Relaxed crystal structures

ScZrNb13 (I4mm), relaxed in r2SCAN:
{"group": "I4mm", "cell": {"a": 3.322, "c": 51.092}, "sites": [["Sc", "2a", 0, 0, 0], ["Zr", "2a", 0, 0, 0.545], ["Nb", "2a", 0, 0, 0.0806], ["Nb", "2a", 0, 0, 0.6112], ["Nb", "2a", 0, 0, 0.1439], ["Nb", "2a", 0, 0, 0.676], ["Nb", "2a", 0, 0, 0.2078], ["Nb", "2a", 0, 0, 0.7403], ["Nb", "2a", 0, 0, 0.2722], ["Nb", "2a", 0, 0, 0.8042], ["Nb", "2a", 0, 0, 0.3367], ["Nb", "2a", 0, 0, 0.8682], ["Nb", "2a", 0, 0, 0.4008], ["Nb", "2a", 0, 0, 0.9334], ["Nb", "2a", 0, 0, 0.4626]]}

ZrNb13N (P4/mmm), relaxed in r2SCAN:
{"group": "P4/mmm", "cell": {"a": 3.313, "c": 23.779}, "sites": [["Zr", "1a", 0, 0, 0], ["N", "1c", 0.5, 0.5, 0], ["Nb", "2h", 0.5, 0.5, 0.0881], ["Nb", "2g", 0, 0, 0.1532], ["Nb", "2h", 0.5, 0.5, 0.2224], ["Nb", "2g", 0, 0, 0.2925], ["Nb", "2h", 0.5, 0.5, 0.3612], ["Nb", "2g", 0, 0, 0.4308], ["Nb", "1d", 0.5, 0.5, 0.5]]}

ScNb13N (P4/mmm), relaxed in r2SCAN:
{"group": "P4/mmm", "cell": {"a": 3.305, "c": 23.826}, "sites": [["Sc", "1a", 0, 0, 0], ["N", "1c", 0.5, 0.5, 0], ["Nb", "2h", 0.5, 0.5, 0.0875], ["Nb", "2g", 0, 0, 0.1526], ["Nb", "2h", 0.5, 0.5, 0.222], ["Nb", "2g", 0, 0, 0.2924], ["Nb", "2h", 0.5, 0.5, 0.361], ["Nb", "2g", 0, 0, 0.4307], ["Nb", "1d", 0.5, 0.5, 0.5]]}

ZrTi6N7 (R-3), relaxed in r2SCAN:
{"group": "R-3", "cell": {"a": 8.024, "c": 7.453}, "sites": [["Zr", "3a", 0, 0, 0], ["Ti", "18f", 0.433, 0.1455, -0.0065], ["N", "3b", 0, 0, 0.5], ["N", "18f", 0.0476, 0.2441, 0.1706]]}

ScZr2Nb12 (I4/mmm), relaxed in r2SCAN:
{"group": "I4/mmm", "cell": {"a": 3.315, "c": 52.424}, "sites": [["Sc", "2a", 0, 0, 0], ["Zr", "4e", 0, 0, 0.4569], ["Nb", "4e", 0, 0, 0.0782], ["Nb", "4e", 0, 0, 0.3919], ["Nb", "4e", 0, 0, 0.14], ["Nb", "4e", 0, 0, 0.3284], ["Nb", "4e", 0, 0, 0.2028], ["Nb", "4e", 0, 0, 0.2657]]}

ZrNb12N (I4/mmm), relaxed in r2SCAN:
{"group": "I4/mmm", "cell": {"a": 3.311, "c": 44.344}, "sites": [["Zr", "2a", 0, 0, 0], ["N", "2b", 0, 0, 0.5], ["Nb", "4e", 0, 0, 0.4527], ["Nb", "4e", 0, 0, 0.0824], ["Nb", "4e", 0, 0, 0.3807], ["Nb", "4e", 0, 0, 0.1572], ["Nb", "4e", 0, 0, 0.3059], ["Nb", "4e", 0, 0, 0.2312]]}

ZrNb11N (P4/mmm), no spin, relaxed in r2SCAN:
{"group": "P4/mmm", "cell": {"a": 3.317, "c": 20.442}, "sites": [["Zr", "1a", 0, 0, 0], ["N", "1c", 0.5, 0.5, 0], ["Nb", "2h", 0.5, 0.5, 0.1026], ["Nb", "2g", 0, 0, 0.1779], ["Nb", "2h", 0.5, 0.5, 0.2583], ["Nb", "2g", 0, 0, 0.3399], ["Nb", "2h", 0.5, 0.5, 0.4192], ["Nb", "1b", 0, 0, 0.5]]}

ZrNb10N (P4/nmm), relaxed in r2SCAN:
{"group": "P4/nmm", "origin": 2, "cell": {"a": 3.307, "c": 37.597}, "sites": [["Zr", "2c", 0.25, 0.25, 0.0297], ["N", "2c", 0.25, 0.25, 0.9707], ["Nb", "2c", 0.25, 0.25, 0.9137], ["Nb", "2c", 0.25, 0.25, 0.1267], ["Nb", "2c", 0.25, 0.25, 0.8295], ["Nb", "2c", 0.25, 0.25, 0.2152], ["Nb", "2c", 0.25, 0.25, 0.7417], ["Nb", "2c", 0.25, 0.25, 0.3024], ["Nb", "2c", 0.25, 0.25, 0.6534], ["Nb", "2c", 0.25, 0.25, 0.3901], ["Nb", "2c", 0.25, 0.25, 0.5659], ["Nb", "2c", 0.25, 0.25, 0.4782]]}

Zr3Nb11N (P4/mmm), relaxed in r2SCAN:
{"group": "P4/mmm", "cell": {"a": 3.314, "c": 24.493}, "sites": [["Zr", "1a", 0, 0, 0], ["N", "1c", 0.5, 0.5, 0], ["Zr", "2h", 0.5, 0.5, 0.0912], ["Nb", "2g", 0, 0, 0.1667], ["Nb", "2h", 0.5, 0.5, 0.23], ["Nb", "2g", 0, 0, 0.2983], ["Nb", "2h", 0.5, 0.5, 0.3661], ["Nb", "2g", 0, 0, 0.4324], ["Nb", "1d", 0.5, 0.5, 0.5]]}

Zr2Nb12N (P4mm), relaxed in r2SCAN:
{"group": "P4mm", "cell": {"a": 3.309, "c": 24.199}, "sites": [["Zr", "1a", 0, 0, 0], ["N", "1b", 0.5, 0.5, 0.0073], ["Zr", "1b", 0.5, 0.5, 0.0973], ["Nb", "1a", 0, 0, 0.1739], ["Nb", "1b", 0.5, 0.5, 0.2388], ["Nb", "1a", 0, 0, 0.3077], ["Nb", "1b", 0.5, 0.5, 0.3766], ["Nb", "1a", 0, 0, 0.4442], ["Nb", "1b", 0.5, 0.5, 0.5123], ["Nb", "1a", 0, 0, 0.5809], ["Nb", "1b", 0.5, 0.5, 0.6489], ["Nb", "1a", 0, 0, 0.7165], ["Nb", "1b", 0.5, 0.5, 0.7857], ["Nb", "1a", 0, 0, 0.8535], ["Nb", "1b", 0.5, 0.5, 0.9176]]}

ZrNb13N (P4/nmm), relaxed in r2SCAN:
{"group": "P4/nmm", "origin": 2, "cell": {"a": 3.306, "c": 47.538}, "sites": [["Zr", "2c", 0.25, 0.25, 0.0235], ["N", "2c", 0.25, 0.25, 0.9769], ["Nb", "2c", 0.25, 0.25, 0.9317], ["Nb", "2c", 0.25, 0.25, 0.1002], ["Nb", "2c", 0.25, 0.25, 0.8651], ["Nb", "2c", 0.25, 0.25, 0.1703], ["Nb", "2c", 0.25, 0.25, 0.7955], ["Nb", "2c", 0.25, 0.25, 0.2394], ["Nb", "2c", 0.25, 0.25, 0.7256], ["Nb", "2c", 0.25, 0.25, 0.3089], ["Nb", "2c", 0.25, 0.25, 0.6563], ["Nb", "2c", 0.25, 0.25, 0.3786], ["Nb", "2c", 0.25, 0.25, 0.5869], ["Nb", "2c", 0.25, 0.25, 0.4479], ["Nb", "2c", 0.25, 0.25, 0.5172]]}

ZrNb13N (P4/mmm), relaxed in r2SCAN:
{"group": "P4/mmm", "cell": {"a": 3.295, "c": 71.521}, "sites": [["Zr", "1a", 0, 0, 0], ["N", "1c", 0.5, 0.5, 0], ["Zr", "2h", 0.5, 0.5, 0.0331], ["N", "2g", 0, 0, 0.0307], ["Nb", "2g", 0, 0, 0.0616], ["Nb", "2h", 0.5, 0.5, 0.083], ["Nb", "2g", 0, 0, 0.1062], ["Nb", "2h", 0.5, 0.5, 0.1297], ["Nb", "2g", 0, 0, 0.1525], ["Nb", "2h", 0.5, 0.5, 0.1758], ["Nb", "2g", 0, 0, 0.1991], ["Nb", "2h", 0.5, 0.5, 0.2221], ["Nb", "2g", 0, 0, 0.2453], ["Nb", "2h", 0.5, 0.5, 0.2685], ["Nb", "2g", 0, 0, 0.2916], ["Nb", "2h", 0.5, 0.5, 0.3148], ["Nb", "2g", 0, 0, 0.338], ["Nb", "2h", 0.5, 0.5, 0.3611], ["Nb", "2g", 0, 0, 0.3842], ["Nb", "2h", 0.5, 0.5, 0.4074], ["Nb", "2g", 0, 0, 0.4305], ["Nb", "2h", 0.5, 0.5, 0.4537], ["Nb", "2g", 0, 0, 0.4768], ["Nb", "1d", 0.5, 0.5, 0.5]]}
